Relaxed point defects in Sb2TeSe2 (R-3m)

Each is one defect in a periodic cell, named by the atoms that it adds and removes. Nearby atoms may have rearranged, and its site needn't be the most stable one. Unless it was free, the lattice is the bulk crystal's, which may come from another functional.

Bi in place of one Te atom (BiSb38Se38Te18, charge -1), relaxed in r2SCAN+rVV10:
95
Lattice="-4.1165 9.5066 -9.8618 -14.4077 3.565 0 -4.1165 11.8833 9.8618" pbc="T T T"
Sb -6.156 8.324 -7.875
Sb -16.5 11.878 -7.867
Sb -12.361 11.833 -7.786
Sb -8.242 11.882 -7.838
Se -4.125 7.135 -6.356
Se -6.169 10.676 -6.362
Se -16.478 14.246 -6.356
Se -14.33 10.638 -6.3
Se -10.273 10.676 -6.334
Se -12.357 14.245 -6.329
Se -8.231 14.238 -6.333
Se -8.228 16.535 -3.566
Se -10.214 5.991 -3.517
Se -6.164 5.967 -3.53
Se -16.455 9.508 -3.526
Se -12.331 9.489 -3.522
Se -8.215 9.526 -3.523
Se -4.104 9.507 -3.511
Se -14.399 13.068 -3.522
Se -10.295 13.063 -3.527
Se -6.157 13.063 -3.524
Se -16.462 16.648 -3.523
Se -12.337 16.644 -3.536
Sb -4.134 4.746 -2.053
Sb -10.265 8.31 -2.057
Sb -6.186 15.443 -2.07
Sb -10.25 15.453 -2.074
Sb -8.234 4.794 -2.047
Sb -14.394 8.328 -2.044
Sb -6.149 8.329 -2.02
Sb -16.457 11.883 -2.035
Sb -12.331 11.895 -2.023
Sb -8.233 11.878 -2.019
Sb -18.507 15.476 -2.028
Sb -14.385 15.452 -2.048
Sb -16.454 19.036 -2.033
Sb -12.333 19.032 -2.048
Sb -8.219 19.046 -1.996
Bi -0.004 0.001 0
Te -10.283 3.568 0.01
Te -6.169 3.565 0.001
Te -2.057 3.577 0.001
Te -12.345 7.139 0.009
Te -8.23 7.135 0.014
Te -4.117 7.131 0.007
Te -14.407 10.691 0.008
Te -10.286 10.702 0.01
Te -6.179 10.703 0.004
Te -16.462 14.254 0
Te -12.354 14.255 -0.005
Te -8.233 14.267 -0.003
Te -18.523 17.827 -0.003
Te -14.412 17.822 -0.012
Te -10.295 17.819 -0.006
Te -20.584 21.38 0.001
Te -16.471 21.393 0.003
Te -12.357 21.392 -0.01
Sb -14.423 5.912 2
Sb -6.187 5.92 2.038
Sb -4.135 9.483 2.033
Sb -14.408 13.08 2.021
Sb -10.308 13.06 2.024
Sb -6.183 13.075 2.039
Sb -16.491 16.631 2.023
Sb -8.249 16.628 2.045
Sb -14.408 20.164 2.046
Sb -10.308 5.924 2.05
Sb -16.454 9.514 2.072
Sb -12.392 9.505 2.078
Sb -8.255 9.503 2.051
Sb -12.375 16.644 2.059
Sb -18.507 20.213 2.058
Se -10.304 8.312 3.538
Se -6.178 8.309 3.528
Se -16.484 11.894 3.527
Se -12.346 11.894 3.529
Se -8.24 11.889 3.524
Se -14.423 15.434 3.526
Se -18.534 15.452 3.515
Se -10.309 15.467 3.525
Se -6.185 15.451 3.529
Se -16.474 18.991 3.534
Se -12.423 18.97 3.521
Se -14.413 8.418 3.569
Se -14.409 10.718 6.336
Se -10.284 10.711 6.332
Se -12.368 14.281 6.334
Se -8.311 14.319 6.302
Se -6.163 10.712 6.358
Se -16.472 14.279 6.366
Se -18.516 17.824 6.358
Sb -14.399 13.076 7.838
Sb -10.282 13.123 7.791
Sb -6.145 13.084 7.862
Sb -16.493 16.626 7.888

Bi in place of one Te atom (BiSb20Se20Te9, charge -1), relaxed in HSE06:
50
Lattice="10.2912 -3.565 0 -4.1165 2.3767 -9.8618 0 14.2599 0" pbc="T T T"
Te -2.048 5.949 -9.854
Te -4.115 9.506 -9.861
Te 2.05 5.929 -9.848
Sb 6.162 1.181 -7.893
Sb 4.109 11.877 -7.872
Sb -2.103 15.451 -7.892
Sb 2.052 1.136 -7.788
Sb -0.002 4.74 -7.833
Sb 4.122 4.763 -7.808
Sb -2.09 8.327 -7.811
Sb 2.002 8.31 -7.843
Sb 6.168 8.324 -7.842
Sb 0.018 11.864 -7.781
Se 4.108 -0.005 -6.391
Se -2.094 3.554 -6.397
Se 2.047 3.561 -6.355
Se -0.037 7.124 -6.361
Se 4.089 7.141 -6.372
Se 6.135 10.719 -6.387
Se 6.182 3.695 -6.337
Se -2.073 10.736 -6.348
Se 1.961 10.661 -6.339
Se 0.099 14.206 -6.338
Se 6.077 -1.136 -3.536
Se 8.259 2.333 -3.526
Se 0.031 2.358 -3.485
Se 4.236 2.42 -3.539
Se 2.099 5.916 -3.502
Se 6.229 5.939 -3.516
Se 0.006 9.355 -3.542
Se 4.13 9.5 -3.517
Se 8.267 9.519 -3.476
Se 2.064 13.079 -3.477
Sb 6.154 1.21 -2.101
Sb 8.27 4.741 -2.074
Sb 2.049 8.306 -2.076
Sb 4.117 11.932 -2.072
Sb 8.258 -2.372 -1.993
Sb 2.05 1.175 -1.977
Sb 0.003 4.733 -2.03
Sb 4.176 4.752 -2.047
Sb 6.175 8.332 -2.035
Sb 0.007 11.911 -1.967
Bi 10.285 -3.56 -0.008
Te 4.112 -0.009 -0.004
Te 8.255 -0.002 -0.009
Te 4.133 7.137 -0.016
Te 8.229 7.121 -0.014
Te 2.039 10.694 -0.005
Te 6.179 10.702 -0.013

Bi in place of one Te atom (BiSb20Se20Te9, atomic moments summing to 0.7 μB), relaxed in HSE06:
50
Lattice="10.2912 -3.565 0 -4.1165 2.3767 -9.8618 0 14.2599 0" pbc="T T T"
Te 4.14 2.358 -9.86
Te 2.053 5.92 -9.854
Te -2.049 5.952 -9.856
Sb 6.171 1.185 -7.877
Sb 1.988 8.299 -7.852
Sb 4.12 11.865 -7.856
Sb -2.092 15.444 -7.866
Sb 2.047 1.148 -7.796
Sb -0.01 4.729 -7.829
Sb 4.126 4.766 -7.807
Sb -2.085 8.329 -7.801
Sb 6.166 8.32 -7.848
Sb 0.001 11.853 -7.787
Se 4.088 0.012 -6.373
Se -2.077 3.544 -6.373
Se 2.052 3.536 -6.355
Se -0.036 7.105 -6.354
Se 4.087 7.151 -6.389
Se 6.158 10.724 -6.375
Se 6.19 3.703 -6.335
Se -2.064 10.734 -6.339
Se 1.936 10.67 -6.341
Se 0.059 14.228 -6.312
Se 6.119 -1.158 -3.559
Se 8.246 2.333 -3.534
Se 0.008 2.354 -3.497
Se 4.258 2.41 -3.536
Se 2.1 5.907 -3.487
Se 6.226 5.958 -3.525
Se -0.003 9.349 -3.543
Se 4.124 9.527 -3.517
Se 8.25 9.53 -3.499
Se 2.082 13.061 -3.495
Sb 6.171 1.218 -2.091
Sb 8.265 4.739 -2.081
Sb 2.047 8.301 -2.079
Sb 4.121 11.921 -2.063
Sb 8.254 -2.367 -2.015
Sb 2.04 1.19 -2
Sb 0.004 4.74 -2.024
Sb 4.19 4.765 -2.037
Sb 6.183 8.342 -2.042
Sb 0.001 11.907 -1.979
Bi -0.002 0.004 -0.007
Te 4.103 0 -0.009
Te 0.002 7.129 0.001
Te 4.129 7.147 -0.012
Te 8.229 7.118 -0.013
Te 2.038 10.709 -0.014
Te 6.187 10.694 -0.009
